Relaxed structures: In0.5625Ga0.4375As/In0.375Al0.625As0.9375Sb0.0625 on InP(001)

Each layer is strained to the substrate's lattice, and an alloy is one quasirandom cell.

Bulk In0.375Al0.625As0.9375Sb0.0625, strained in its (001) plane (10 Al, 15 As, 6 In and 1 Sb atoms), relaxed in r2SCAN+rVV10:
32
Lattice="8.3226 0 0 0 8.3226 0 0 0 11.6117" pbc="T T T"
In 4.16 0.049 0.78
In 0.001 0.052 0.78
Al 4.176 4.132 0.8
In 8.305 4.124 0.812
As 2.19 4.147 2.269
As 6.129 4.144 2.274
As 2.081 0.008 2.38
As 6.243 0.009 2.379
Al 2.116 2.108 3.672
Al 6.217 2.119 3.657
Al 2.115 6.208 3.678
Al 6.217 6.194 3.658
As 8.317 2.205 4.945
As 8.314 6.114 4.989
As 4.18 2.093 5.054
As 4.182 6.219 5.095
Al 4.253 0.02 6.404
In 8.236 0.02 6.402
Al 4.168 4.128 6.479
Al 8.318 4.129 6.469
As 2.079 4.058 7.837
As 6.243 4.065 7.842
Sb 2.175 0.077 7.966
As 6.133 0.102 7.96
Al 6.209 2.127 9.378
In 6.205 6.208 9.374
Al 2.101 2.212 9.463
In 2.11 6.106 9.463
As 8.3 2.11 10.739
As 4.176 2.218 10.846
As 8.297 6.234 10.918
As 4.184 6.131 11.027

A superlattice of the two layers (15 Al, 47 As, 11 Ga, 22 In and 1 Sb atoms), relaxed in r2SCAN:
96
Lattice="8.3226 0 0 0 8.3226 0 0 0 35.137" pbc="T T T"
Ga 4.176 4.191 0.736
In 8.302 4.186 0.717
In 8.301 8.296 0.744
In 4.172 8.303 0.79
As 2.167 4.247 2.158
As 6.152 4.167 2.229
As 2.063 8.228 2.323
As 6.249 0.005 2.388
In 2.09 2.132 3.713
Ga 6.226 2.14 3.685
Ga 2.091 6.18 3.667
Ga 6.227 6.193 3.668
As 8.317 6.137 5.027
As 4.162 6.152 5.047
As 8.205 2.186 5.147
As 4.274 2.176 5.168
Ga 4.198 4.204 6.556
Ga 8.283 4.202 6.552
In 4.198 8.286 6.575
In 8.278 8.285 6.574
As 2.079 4.169 7.869
As 6.242 4.269 7.991
As 2.087 0.009 8.082
As 6.227 8.219 8.202
In 6.229 2.143 9.567
In 2.103 2.155 9.561
In 2.1 6.184 9.554
Ga 6.232 6.181 9.558
As 8.219 6.217 10.986
As 0.006 2.086 11.109
As 4.275 6.122 11.057
As 4.167 2.202 11.182
Ga 4.211 4.203 12.612
In 8.289 4.194 12.624
In 4.205 8.284 12.565
In 8.276 8.273 12.615
As 2.188 4.271 14.02
As 2.103 8.201 14.107
As 6.213 0 14.244
As 6.149 4.161 14.152
In 2.121 2.1 15.505
Ga 2.128 6.208 15.529
Ga 6.199 2.108 15.571
Ga 6.207 6.214 15.56
As 0.015 6.219 16.847
As 8.241 2.091 16.934
As 4.158 6.155 16.975
As 4.24 2.162 17.061
In 0.002 4.185 18.487
Al 4.172 4.183 18.461
In 4.179 8.294 18.513
In 8.312 8.29 18.463
As 6.134 4.188 19.943
As 2.201 4.171 19.955
As 2.072 8.305 20.073
As 6.26 8.292 20.1
Al 2.115 2.107 21.34
Al 6.221 2.129 21.315
Al 2.116 6.206 21.395
Al 6.221 6.185 21.392
As 8.316 2.209 22.623
As 4.183 2.096 22.728
As 8.32 6.11 22.71
As 4.18 6.216 22.814
Al 4.257 0.029 24.1
In 8.243 0.03 24.104
Al 4.167 4.119 24.181
Al 8.321 4.12 24.171
As 2.079 4.051 25.542
As 6.245 4.062 25.544
Sb 2.183 0.082 25.675
As 6.134 0.103 25.66
Al 6.21 2.127 27.081
In 6.205 6.207 27.082
Al 2.101 2.217 27.174
In 2.106 6.103 27.174
As 8.297 2.108 28.447
As 4.179 2.233 28.548
As 8.294 6.239 28.643
As 4.184 6.116 28.745
In 0.001 0.064 30.122
In 4.155 0.059 30.07
Al 4.18 4.122 30.149
In 8.292 4.117 30.139
As 2.172 4.134 31.6
As 6.138 4.126 31.639
As 2.107 0.027 31.699
As 6.21 0.033 31.691
Al 2.115 2.109 33.031
Al 6.203 2.097 33.046
Al 2.116 6.214 32.973
Al 6.206 6.224 32.961
As 8.311 6.24 34.243
As 0.001 2.081 34.314
As 4.174 6.166 34.38
As 4.155 2.166 34.451
